Relaxed structures from a DFT study of interstitial N in a stack of amorphous HfO2 between W(110) electrodes with 6.2 more O per nm²

They can include metastable forms and reference structures, such as a clean host or a free molecule. Learned potentials proposed many of the starting structures, and made any amorphous part.

A periodic cell (Hf52NO118W80), relaxed in r2SCAN:
251
Lattice="10.3903 0 0 -0.9665 10.9352 0 -1.0394 0.0606 28.8357" pbc="T T T"
W 0.137 2.058 0.029
W 7.901 2.595 0.029
W 7.703 5.401 0.001
W 7.156 10.85 0.019
W 2.548 4.085 0.053
W -0.09 4.839 0.327
W 0.881 8.56 2.134
W 5.964 9.905 2.143
W 3.284 10.616 2.129
W 1.595 0.348 2.174
W 9.343 1.023 2.226
W 6.666 1.708 2.22
W 4.018 2.391 2.161
W 1.38 3.048 2.241
W 6.455 4.433 2.213
W 3.792 5.123 2.219
W 8.835 6.541 2.233
W 6.204 7.174 2.163
W 3.553 7.886 2.165
W 8.613 9.222 2.167
W 9.09 3.74 2.278
W 1.141 5.848 2.262
W 8.125 0.014 4.445
W 5.457 0.701 4.412
W 2.568 4.117 4.448
W 4.991 6.182 4.426
W 2.335 6.868 4.442
W 7.406 8.232 4.433
W 4.74 8.919 4.396
W 2.076 9.596 4.431
W -0.569 10.266 4.434
W 2.8 1.378 4.451
W 0.15 2.059 4.482
W 7.872 2.753 4.463
W 5.217 3.435 4.452
W -0.104 4.795 4.463
W 7.633 5.486 4.459
W -0.341 7.54 4.458
W 1.077 5.801 6.641
W 3.558 7.905 6.624
W 5.968 9.899 6.648
W 9.347 1.019 6.675
W 6.686 1.725 6.657
W 4.008 2.417 6.673
W 1.363 3.087 6.747
W 9.089 3.793 6.737
W 6.435 4.445 6.698
W 3.795 5.115 6.677
W 6.198 7.188 6.66
W 0.871 8.608 6.659
W 8.609 9.221 6.726
W 3.296 10.613 6.673
W 1.622 0.355 6.775
W 8.851 6.501 6.762
W 2.299 6.826 8.574
W 5.517 0.718 8.723
W 4.966 6.157 8.827
W 8.156 0.037 8.864
W 0.258 2.05 8.921
W 7.985 2.695 8.876
W 2.577 4.139 8.924
W 7.364 8.139 8.937
W 4.788 8.797 8.908
W -0.582 10.258 8.942
W 5.309 3.339 8.967
W 7.536 5.451 9.03
W -0.11 7.51 8.96
W 2.159 9.664 8.992
W 3.109 1.446 9.069
W -0.1 4.777 9.138
O 3.285 5.901 10.172
N 0.515 9.094 10.205
O 5.431 10.418 10.177
O 5.795 4.936 10.343
O 7.958 9.648 10.252
O 3.633 3.218 10.428
O 8.421 4.135 10.352
O 0.665 0.744 10.487
O 0.553 3.303 10.503
O 7.858 6.887 10.514
O 3.403 8.732 10.533
O 8.358 1.345 10.614
O 3.153 0.116 10.749
O 0.051 6.272 10.719
Hf 1.722 7.542 11.365
Hf 6.942 2.805 11.555
Hf 4.12 4.931 11.842
Hf 3.842 10.481 11.874
Hf 6.943 10.491 11.927
Hf 0.45 10.29 12.02
O 6.261 1.018 12.153
Hf 0.05 2.138 12.206
Hf 8.956 6.982 12.251
O 0.053 8.222 12.43
O 5.349 9.247 12.523
O 2.416 6.102 12.606
O 8.898 10.936 12.56
O 2.314 9.247 12.736
O 1.867 1.249 12.819
O 5.713 3.793 12.755
O 8.487 2.693 12.872
O 7.791 8.724 12.878
O 5.011 6.199 13.184
O 0.8 3.539 13.279
O 3.409 3.925 13.476
O -0.319 5.774 13.476
O 4.249 0.382 13.8
O 7.636 6.4 13.8
Hf 6.076 7.819 13.813
O 7.741 0.125 14.192
Hf 3.09 2.044 14.239
Hf 1.592 5.048 14.166
O 0.274 9.868 14.256
O -0.368 1.407 14.563
Hf 8.703 10.159 14.587
Hf 5.295 4.67 14.668
Hf 8.093 2.173 14.827
Hf 2.222 9.754 14.761
O 7.212 4.029 14.981
O 4.453 8.699 14.999
Hf 8.905 5.49 15.122
O 7.104 8.864 15.336
O 4.633 2.888 15.565
O 1.929 3.227 15.579
O 3.443 5.468 15.575
O 2.29 0.743 15.712
O 5.746 6.604 15.843
O 2.111 7.969 15.826
O 0.52 5.569 15.866
Hf 5.538 10.266 15.866
O -1.196 7.485 15.984
O 6.759 1.343 16.184
O 9.293 3.188 16.196
Hf 0.538 1.842 16.36
O 3.486 10.474 16.447
O 8.771 10.9 16.521
Hf 3.854 7.285 16.623
O 8.069 5.522 17.035
Hf 7.338 7.485 16.996
Hf 0.578 7.335 17.149
Hf 2.82 4.217 17.253
Hf 5.472 2.364 17.432
O 0.582 9.484 17.357
O 6.148 9.25 17.492
Hf 2.922 0.055 17.652
O 4.877 4.386 17.723
O 0.8 3.366 17.831
O 2.47 6.203 17.751
O 3.465 2.069 17.985
Hf 9.203 4.182 18.097
O 7.319 3.165 18.169
O 1.043 0.948 18.309
O -0.101 5.813 18.464
O 8.639 8.197 18.522
Hf -1.144 10.176 18.463
O 5.814 0.597 18.639
O 4.027 8.38 18.559
O 6.458 6.787 18.806
O 8.424 0.046 19.081
O 1.196 7.808 19.138
O 2.5 4.254 19.317
Hf 6.126 4.808 19.355
Hf 5.73 9.743 19.45
O 2.271 10.663 19.569
Hf 1.412 2.56 19.741
O -0.821 2.657 19.733
Hf 7.69 1.867 19.755
O 5.627 2.777 19.82
O 8.107 5.098 19.803
Hf 1.304 5.804 19.929
Hf 2.698 8.566 20.094
Hf 8.101 7.12 20.205
Hf 4.654 1.096 20.402
O -0.629 9.889 20.364
O 6.677 8.574 20.865
O 4.173 9.864 20.866
O 6.831 0.591 21.01
O 3.063 2.22 20.951
O 2.809 6.65 21.017
O -0.382 6.773 21.003
O 0.787 4.106 21.13
O 5.77 5.211 21.233
O 0.809 1.438 21.591
O 7.727 2.932 21.642
O 1.772 9.187 21.863
Hf 0.082 10.255 22.092
Hf -0.64 3.004 22.168
O 7.73 6.871 22.407
O 4.826 1.113 22.48
O 4.11 8.096 22.819
Hf 2.42 2.284 22.937
Hf 6.951 4.873 22.851
Hf 6.11 8.141 22.916
Hf 3.452 10.037 22.886
Hf 6.872 1.358 22.956
O 9.108 4.78 23.034
Hf 3.313 6.174 22.99
Hf -0.566 6.728 22.993
O 2.626 0.232 23.244
O 8.906 1.3 23.202
O -0.935 8.882 23.182
O 3.011 4.201 23.435
O 5.692 10.144 23.352
O 1.404 6.714 23.495
O 5.406 6.146 23.58
O 6.258 3.198 23.706
O 0.59 2.642 23.834
O 3.621 10.162 24.918
O 0.783 0.113 24.968
O 3.002 2.074 24.98
O 6.232 8.181 24.995
O 6.775 1.181 25.124
Hf -0.76 1.42 25.101
O 7.24 5.296 25.139
O -0.859 7.009 25.058
O 3.34 6.366 25.195
O 1.076 8.971 25.17
O 7.82 10.449 25.234
Hf -0.997 9.151 25.287
Hf 1.816 10.969 25.383
O 8.697 3.163 25.479
Hf 2.808 4.038 25.61
O 0.95 4.965 25.557
Hf 5.774 10.14 25.636
O 4.817 4.34 25.741
Hf 1.431 7.021 25.703
Hf 6.517 3.158 25.76
Hf 5.467 6.34 25.799
Hf -1.192 5.088 26.169
O -0.037 1.061 27.34
O 0.076 6.671 27.279
O 4.783 7.675 27.341
O 2.834 0.216 27.382
O 2.484 3.03 27.445
O 7.299 4.139 27.386
O 2.138 8.287 27.439
O -0.626 9.156 27.372
O 4.606 10.451 27.415
O 5.272 2.338 27.465
O 7.024 9.695 27.469
O -0.275 3.828 27.645
W 4.47 0.668 28.748
W 1.741 1.363 28.726
W -1.235 7.534 28.739
W 6.488 8.05 28.723
W 3.756 8.853 28.706
W 1.102 9.56 28.73
W -1.623 10.372 28.72
W 4.145 3.468 28.832
W 4.136 6.104 28.807
W 1.479 6.782 28.816

A periodic cell (Hf52NO118W80), relaxed in r2SCAN:
251
Lattice="10.3903 0 0 -0.9665 10.9352 0 -1.0394 0.0606 28.8357" pbc="T T T"
W 0.151 2.07 0.034
W 7.917 2.608 0.031
W 5.203 3.42 -0.002
W 7.724 5.41 -0.001
W 7.172 10.861 0.022
W 2.564 4.095 0.056
W -0.071 4.852 0.337
W 0.894 8.572 2.141
W 5.979 9.917 2.147
W 3.3 10.627 2.128
W 1.607 0.36 2.178
W 9.357 1.037 2.232
W 6.683 1.72 2.222
W 4.033 2.403 2.162
W 1.394 3.062 2.246
W 6.474 4.444 2.218
W 3.809 5.135 2.219
W 8.85 6.552 2.239
W 6.222 7.185 2.167
W 3.57 7.899 2.167
W 8.626 9.234 2.172
W 9.106 3.754 2.285
W 1.158 5.861 2.271
W 5.473 0.717 4.411
W 2.816 1.393 4.443
W 2.585 4.133 4.448
W 5.013 6.196 4.427
W 2.354 6.883 4.447
W 7.426 8.244 4.441
W 4.756 8.933 4.398
W 2.089 9.612 4.431
W -0.559 10.285 4.443
W 8.143 0.029 4.453
W 0.16 2.076 4.495
W 7.895 2.763 4.477
W 5.238 3.453 4.451
W -0.088 4.812 4.477
W 7.658 5.497 4.473
W -0.325 7.554 4.465
W 3.578 7.918 6.628
W 5.982 9.909 6.645
W 9.361 1.045 6.722
W 6.704 1.735 6.659
W 4.019 2.43 6.66
W 1.373 3.112 6.73
W 6.457 4.45 6.703
W 3.821 5.138 6.677
W 1.102 5.837 6.657
W 6.221 7.198 6.666
W 0.891 8.631 6.654
W 8.622 9.233 6.735
W 3.309 10.633 6.658
W 1.622 0.384 6.769
W 9.115 3.806 6.784
W 8.87 6.509 6.791
W 2.329 6.866 8.605
W 5.516 0.714 8.71
W 5.019 6.151 8.849
W 7.96 2.707 8.915
W 5.34 3.337 8.933
W 2.593 4.192 8.855
W 4.808 8.798 8.901
W -0.578 10.303 8.93
W 7.157 10.946 8.868
W 3.057 1.482 9.028
W 0.334 2.14 9.022
W -0.09 7.539 8.954
W 7.372 8.14 8.96
W 2.166 9.72 8.963
W 7.562 5.448 9.061
W 0.016 4.802 9.197
O 3.341 5.862 10.116
N 0.548 9.168 10.159
O 5.387 10.397 10.177
O 3.61 3.198 10.34
O 7.924 9.648 10.28
O 8.27 4.074 10.443
O 5.758 4.843 10.401
O 0.583 0.754 10.499
O 7.824 6.878 10.542
O 3.348 8.717 10.489
O 8.279 1.33 10.555
O 0.376 3.321 10.713
O 3.132 0.204 10.792
O 0.017 6.319 10.763
Hf 1.638 7.606 11.403
Hf 6.804 2.821 11.561
Hf 3.812 10.431 11.844
Hf 4.027 4.893 11.851
Hf 6.907 10.53 11.938
Hf 0.426 10.418 11.996
O 6.187 0.978 12.122
Hf 8.938 7.068 12.262
O -0.062 8.422 12.31
Hf -0.068 2.247 12.402
O 5.339 9.207 12.505
O 9.817 0.045 12.569
O 2.424 6.134 12.562
O 2.282 9.226 12.729
O 5.514 3.679 12.837
O 1.752 1.425 12.896
O 8.292 2.511 12.882
O 7.766 8.731 12.892
O 5.016 6.13 13.191
O 3.043 3.817 13.268
O -0.134 6.206 13.573
O 0.083 3.791 13.676
O 4.216 0.332 13.771
O 7.676 6.323 13.773
Hf 6.073 7.787 13.788
O 7.699 0.067 14.218
Hf 1.574 5.081 14.153
O 0.273 9.909 14.237
Hf 3.17 2.026 14.26
O -0.412 1.356 14.581
Hf 8.698 10.113 14.573
Hf 5.388 4.702 14.707
Hf 2.196 9.73 14.758
Hf 8.061 2.101 14.877
O 7.266 3.987 14.94
Hf 9.044 5.351 15.003
O 4.478 8.649 14.984
O 7.112 8.799 15.318
O 4.647 2.918 15.523
O 1.925 3.188 15.53
O 3.45 5.437 15.511
O 2.323 0.718 15.708
O 5.775 6.558 15.828
O 2.128 7.933 15.803
O 0.583 5.5 15.916
Hf 5.54 10.21 15.874
O -1.113 7.512 15.978
O 6.711 1.302 16.2
Hf 0.553 1.805 16.349
O 9.263 3.065 16.274
O 3.488 10.414 16.435
O 8.778 10.837 16.512
Hf 3.88 7.256 16.607
O 8.175 5.488 16.899
Hf 7.426 7.436 16.936
Hf 0.602 7.317 17.144
Hf 2.786 4.215 17.22
Hf 5.454 2.356 17.445
O 0.617 9.464 17.358
O 6.185 9.206 17.483
O 4.866 4.377 17.698
O 2.524 6.202 17.727
Hf 1.975 10.963 17.653
O 0.825 3.333 17.806
O 3.458 2.06 17.954
Hf 9.223 4.165 18.07
O 7.306 3.173 18.164
O 1.049 0.92 18.297
O -0.06 5.782 18.459
O 8.665 8.161 18.516
Hf -1.139 10.148 18.451
O 5.799 0.574 18.631
O 4.055 8.383 18.568
O 6.5 6.732 18.736
O 1.218 7.782 19.145
O 7.462 10.97 19.065
O 2.486 4.248 19.296
Hf 6.134 4.787 19.332
Hf 5.728 9.722 19.427
O 2.275 10.653 19.575
Hf 7.702 1.856 19.74
Hf 1.42 2.543 19.727
O -0.806 2.641 19.717
O 5.615 2.759 19.797
O 8.128 5.077 19.755
Hf 1.299 5.787 19.954
Hf 2.717 8.544 20.101
Hf 8.095 7.092 20.186
Hf 4.66 1.075 20.407
O -0.632 9.867 20.358
O 6.661 8.536 20.834
O 3.068 2.208 20.943
O 4.182 9.856 20.87
O 6.837 0.59 20.999
O 2.826 6.631 21.021
O -0.387 6.75 21.002
O 0.803 4.082 21.14
O 5.821 5.22 21.211
O 0.813 1.422 21.585
O 7.736 2.922 21.626
O 1.78 9.176 21.86
Hf 0.09 10.244 22.079
Hf -0.635 2.992 22.164
O 7.738 6.872 22.41
O 4.831 1.106 22.482
O 4.111 8.09 22.82
Hf 6.88 1.351 22.948
Hf 2.421 2.277 22.931
Hf 6.962 4.872 22.854
Hf 6.111 8.134 22.907
Hf 3.456 10.03 22.888
O 9.112 4.773 23.027
Hf 3.312 6.17 23
Hf -0.568 6.728 22.995
O 2.628 0.224 23.243
O 8.911 1.296 23.201
O -0.924 8.882 23.183
O 5.7 10.138 23.343
O 3.016 4.195 23.432
O 1.403 6.71 23.496
O 5.409 6.138 23.57
O 6.27 3.192 23.699
O 0.594 2.633 23.831
O 3.631 10.159 24.918
O 0.791 0.114 24.984
O 3.006 2.071 24.976
O 6.232 8.176 24.988
O 6.784 1.177 25.121
Hf -0.755 1.417 25.101
O 7.246 5.295 25.134
O -0.855 7.007 25.061
O 3.344 6.363 25.197
O 1.086 8.968 25.17
O 7.827 10.444 25.229
Hf -0.988 9.151 25.291
Hf 1.824 10.968 25.385
O 8.706 3.162 25.479
Hf 2.814 4.034 25.609
O 0.956 4.962 25.56
Hf 5.782 10.136 25.635
O 4.824 4.337 25.735
Hf 1.435 7.018 25.708
Hf 6.525 3.156 25.757
Hf 5.474 6.339 25.8
Hf -1.192 5.087 26.177
O -0.031 1.068 27.345
O 0.081 6.676 27.284
O 4.797 7.682 27.342
O 2.847 0.223 27.383
O 2.498 3.037 27.447
O 7.308 4.145 27.379
O 2.15 8.293 27.441
O -0.613 9.166 27.374
O 4.619 10.459 27.417
O 5.286 2.347 27.467
O 7.035 9.704 27.469
O -0.266 3.836 27.65
W 1.759 1.375 28.729
W -1.219 7.55 28.746
W 6.505 8.061 28.726
W 3.771 8.861 28.707
W 1.118 9.57 28.732
W -1.607 10.384 28.724
W 4.486 0.678 28.751
W 4.154 6.113 28.811
W 1.492 6.792 28.82

A periodic cell (Hf52NO118W80), relaxed in r2SCAN:
251
Lattice="10.3903 0 0 -0.9665 10.9352 0 -1.0394 0.0606 28.8357" pbc="T T T"
W 0.113 2.03 0.025
W 7.877 2.567 0.016
W 7.133 10.825 0.012
W 2.519 4.05 0.053
W -0.119 4.805 0.316
W 0.852 8.525 2.13
W 5.933 9.872 2.135
W 3.253 10.586 2.124
W 1.569 0.32 2.171
W 9.317 0.991 2.22
W 6.638 1.674 2.212
W 3.988 2.365 2.16
W 1.349 3.016 2.241
W 6.425 4.398 2.206
W 3.758 5.092 2.21
W 8.804 6.501 2.219
W 6.171 7.141 2.153
W 3.522 7.854 2.154
W 8.587 9.192 2.152
W 9.063 3.704 2.272
W 1.11 5.81 2.261
W 5.429 0.678 4.39
W 2.766 1.342 4.442
W 5.18 3.41 4.437
W 7.593 5.437 4.438
W 4.942 6.151 4.415
W 2.299 6.829 4.448
W -0.379 7.499 4.433
W 7.366 8.189 4.406
W 4.702 8.887 4.383
W 2.049 9.562 4.416
W -0.607 10.229 4.425
W 7.136 10.913 4.436
W 0.121 2.021 4.491
W 7.854 2.709 4.46
W 2.529 4.086 4.457
W -0.132 4.754 4.466
W 6.661 1.696 6.631
W 6.142 7.149 6.633
W 3.487 7.871 6.646
W 0.823 8.54 6.618
W 5.932 9.865 6.614
W 3.28 10.6 6.642
W 9.347 0.957 6.724
W 3.985 2.392 6.664
W 6.394 4.405 6.682
W 3.746 5.105 6.686
W 1.017 5.787 6.684
W 8.776 6.424 6.688
W 8.577 9.152 6.678
W 1.591 0.297 6.771
W 1.325 3.045 6.752
W 9.068 3.72 6.755
W 2.186 6.904 8.624
W 5.548 0.682 8.706
W 4.947 6.136 8.839
W 7.151 10.901 8.836
W 7.949 2.647 8.87
W 2.548 4.181 8.865
W -0.504 7.206 8.937
W 7.31 8.111 8.868
W 4.764 8.775 8.893
W 2.227 9.764 8.93
W -0.523 9.957 8.863
W 3.085 1.517 9.021
W 5.304 3.309 8.973
W 7.499 5.368 9.013
W 0.34 1.949 9.053
W -0.053 4.562 9.243
N 1.001 8.345 9.71
O 3.27 5.864 10.137
O 7.935 9.606 10.227
O 5.444 10.375 10.167
O 0.649 0.435 10.375
O 3.603 3.226 10.389
O 8.322 4.048 10.38
O 5.794 4.887 10.39
O 8.105 6.916 10.354
O 8.342 1.308 10.508
O 3.439 8.746 10.545
O 3.082 0.118 10.821
O 0.348 3.129 10.778
O 0.099 6.172 10.829
Hf 6.84 2.797 11.544
Hf 1.771 7.646 11.512
Hf 4.08 4.878 11.825
Hf 3.882 10.443 11.812
O -0.019 8.649 11.94
Hf 6.999 10.536 11.884
O 6.277 0.962 12.12
Hf 0.503 10.606 12.088
Hf 9.106 7.15 12.189
O 5.42 9.236 12.52
O 9.854 0.188 12.578
Hf -0.073 2.409 12.587
O 2.587 6.145 12.606
O 5.554 3.654 12.826
O 2.353 9.206 12.787
O 1.76 1.54 12.948
O 8.299 2.576 12.916
O 7.877 8.799 12.878
O 5.151 6.132 13.173
O 3.083 3.847 13.295
O 0.093 6.504 13.573
O 4.21 0.374 13.726
O 7.842 6.391 13.665
O 0.011 4.028 13.782
Hf 6.17 7.818 13.767
Hf 1.707 5.186 14.198
O 0.303 9.923 14.207
O 7.748 0.126 14.264
Hf 3.238 2.077 14.309
O -0.38 1.454 14.616
Hf 8.725 10.187 14.575
Hf 5.452 4.731 14.694
Hf 2.241 9.769 14.783
Hf 8.068 2.172 14.935
O 7.338 4.08 14.938
Hf 9.167 5.514 14.968
O 4.551 8.679 14.984
O 7.188 8.828 15.311
O 4.714 2.946 15.522
O 1.959 3.236 15.55
O 3.508 5.485 15.506
O 2.355 0.742 15.712
O 5.858 6.583 15.801
O 2.201 7.98 15.82
O 0.678 5.576 15.935
Hf 5.594 10.242 15.87
O -1.045 7.542 15.982
O 6.732 1.34 16.234
Hf 0.592 1.842 16.394
O 9.255 2.997 16.394
O 3.531 10.463 16.421
O -1.547 10.859 16.513
Hf 3.962 7.306 16.614
O 8.258 5.521 16.864
Hf 7.481 7.463 16.941
Hf 0.675 7.361 17.178
Hf 2.79 4.282 17.258
O 0.668 9.497 17.373
Hf 5.466 2.388 17.472
O 6.216 9.218 17.474
Hf 2.989 0.058 17.673
O 4.867 4.411 17.715
O 2.595 6.27 17.725
O 0.857 3.372 17.823
O 3.468 2.097 17.955
Hf 9.24 4.206 18.084
O 7.305 3.229 18.188
O 1.084 0.946 18.322
O -0.001 5.805 18.461
O 8.695 8.188 18.526
Hf -1.111 10.178 18.468
O 5.795 0.597 18.634
O 4.086 8.436 18.575
O 6.524 6.747 18.709
O 8.447 0.066 19.047
O 1.239 7.81 19.177
O 2.486 4.3 19.322
Hf 6.147 4.811 19.341
Hf 5.741 9.754 19.425
O 2.294 10.677 19.592
Hf 7.722 1.886 19.745
Hf 1.433 2.577 19.749
O -0.788 2.668 19.724
O 5.623 2.78 19.804
O 8.15 5.116 19.75
Hf 1.283 5.818 20.015
Hf 2.752 8.552 20.127
Hf 8.097 7.122 20.196
Hf 4.672 1.097 20.424
O -0.625 9.899 20.373
O 6.662 8.553 20.827
O 4.2 9.879 20.876
O 6.861 0.604 20.991
O 3.079 2.236 20.954
O 2.845 6.643 21.031
O -0.392 6.776 21.011
O 0.81 4.102 21.174
O 5.845 5.249 21.213
O 0.822 1.445 21.597
O 7.749 2.934 21.629
O 1.786 9.189 21.861
Hf 0.098 10.261 22.1
Hf -0.629 2.999 22.191
O 7.736 6.888 22.412
O 4.848 1.117 22.486
O 4.11 8.1 22.813
Hf 2.421 2.296 22.947
Hf 6.965 4.883 22.872
Hf 6.109 8.141 22.913
Hf 3.466 10.043 22.893
Hf 6.894 1.355 22.951
O 9.109 4.787 23.039
Hf 3.313 6.176 23.022
Hf -0.575 6.74 23.01
O 2.643 0.24 23.237
O 8.92 1.297 23.21
O -0.929 8.889 23.179
O 5.702 10.142 23.341
O 3.015 4.205 23.442
O 1.396 6.717 23.491
O 5.405 6.145 23.573
O 6.272 3.195 23.691
O 0.595 2.646 23.851
O 0.787 0.112 24.946
O 3.624 10.158 24.918
O 3.003 2.074 24.982
O 6.221 8.179 24.988
O 6.763 1.172 25.112
Hf -0.758 1.417 25.126
O 7.241 5.299 25.134
O -0.867 7.017 25.059
O 3.333 6.371 25.197
O 1.076 8.972 25.171
O 7.818 10.452 25.242
Hf -0.998 9.157 25.286
Hf 1.817 10.968 25.38
O 8.683 3.158 25.465
Hf 2.8 4.036 25.634
O 0.944 4.962 25.552
Hf 5.771 10.135 25.642
O 4.816 4.337 25.72
Hf 1.42 7.017 25.712
Hf 6.504 3.144 25.754
Hf 5.465 6.334 25.807
Hf -1.202 5.079 26.171
O -0.056 1.038 27.325
O 0.054 6.648 27.273
O 4.76 7.657 27.332
O 2.812 0.188 27.378
O 2.459 3.002 27.439
O 7.283 4.119 27.379
O 2.113 8.262 27.438
O -0.646 9.132 27.365
O 4.588 10.431 27.41
O 5.251 2.321 27.45
O 7.003 9.669 27.462
O -0.296 3.799 27.633
W 4.446 0.641 28.745
W 1.712 1.329 28.722
W -1.258 7.505 28.732
W 6.462 8.019 28.714
W 3.733 8.822 28.704
W 1.076 9.535 28.725
W -1.648 10.341 28.717
W 4.114 3.437 28.825
W 6.637 5.434 28.832
W 4.106 6.069 28.792
W 1.454 6.749 28.811
